Relaxed structures: P21/m ZrSe3(001) on P42/nmc ZrO2(100)

1 cell of ZrSe3(001) on 1 of ZrO2(100), with [010] along [010]; the film is strained by −4.0% and −4.4% in the plane and +2.9% along its normal. The learned potential PET-MAD placed the film on the substrate, for up to three pairs of terminations. DFT then relaxed up to 6 Å on each side of the interface, with the rest of the substrate held and the rest of the film rigid, and the same atoms of each slab alone.

The interface (22 O, 18 Se and 17 Zr atoms), relaxed in r2SCAN+rVV10:
57
Lattice="3.5958 0 0 0 5.2012 0 0 0 60.48" pbc="T T F"
O 1.797 0.977 6.904
O 1.797 3.428 6.959
Zr 0 2.107 7.243
Zr 1.799 4.759 8.509
O 0.001 0.749 8.763
O 3.594 3.389 8.796
O 1.795 4.185 10.573
O 1.799 1.598 10.727
Zr 0.003 2.546 10.73
Zr 1.798 0 12.415
O 0 1.041 12.415
O 0 3.642 12.415
O 1.798 1.559 14.213
Zr 0 2.601 14.213
O 1.798 4.16 14.213
Zr 1.798 0 16.011
O 0 1.041 16.011
O 0 3.642 16.011
O 1.798 1.559 17.809
Zr 0 2.601 17.809
O 1.798 4.16 17.809
Zr 1.798 0 19.607
O 0 1.041 19.607
O 0 3.642 19.607
O 1.798 1.595 21.314
Zr 0 2.553 21.309
O 1.798 4.188 21.439
O 0 0.85 23.225
O 0 3.489 23.21
Zr 1.798 4.86 23.466
Zr 0 2.217 24.768
O 1.797 3.555 25.043
O 1.798 1.08 25.071
Se 3.591 2.267 27.803
Se 0.002 5.094 27.854
Zr 1.797 1.076 29.496
Se 1.796 3.682 30.519
Se 3.595 1.085 31.539
Zr 3.594 3.687 32.558
Se 1.81 2.513 34.229
Se 1.783 4.853 34.246
Se 0.002 1.106 37.541
Se 3.591 3.448 37.567
Zr 1.796 2.271 39.233
Se 1.796 4.872 40.248
Se 3.594 2.27 41.279
Zr 3.594 4.872 42.294
Se 1.783 0.836 43.982
Se 1.81 3.697 43.965
Se 0.002 2.29 47.276
Se 3.591 4.632 47.302
Zr 1.796 3.455 48.969
Se 1.796 0.853 49.992
Se 3.595 3.458 51.004
Zr 3.592 0.857 52.036
Se 1.783 2.033 53.708
Se 1.808 4.877 53.708

The strained slab of P21/m ZrSe3(001) alone (18 Se and 6 Zr atoms), relaxed in r2SCAN+rVV10:
24
Lattice="3.5958 0 0 0 5.2012 0 0 0 40.32" pbc="T T F"
Se 3.589 2.346 7.234
Se 3.595 5.176 7.209
Zr 1.794 1.151 8.898
Se 1.794 3.752 9.921
Se 3.592 1.151 10.94
Zr 3.592 3.752 11.961
Se 1.808 2.578 13.631
Se 1.78 4.918 13.649
Se 0 1.17 16.943
Se 3.589 3.512 16.969
Zr 1.794 2.335 18.636
Se 1.794 4.936 19.65
Se 3.592 2.335 20.682
Zr 3.592 4.937 21.696
Se 1.78 0.901 23.384
Se 1.808 3.762 23.367
Se 0 2.355 26.679
Se 3.589 4.697 26.704
Zr 1.794 3.52 28.371
Se 1.794 0.918 29.394
Se 3.593 3.522 30.406
Zr 3.59 0.922 31.438
Se 1.78 2.098 33.11
Se 1.805 4.941 33.11
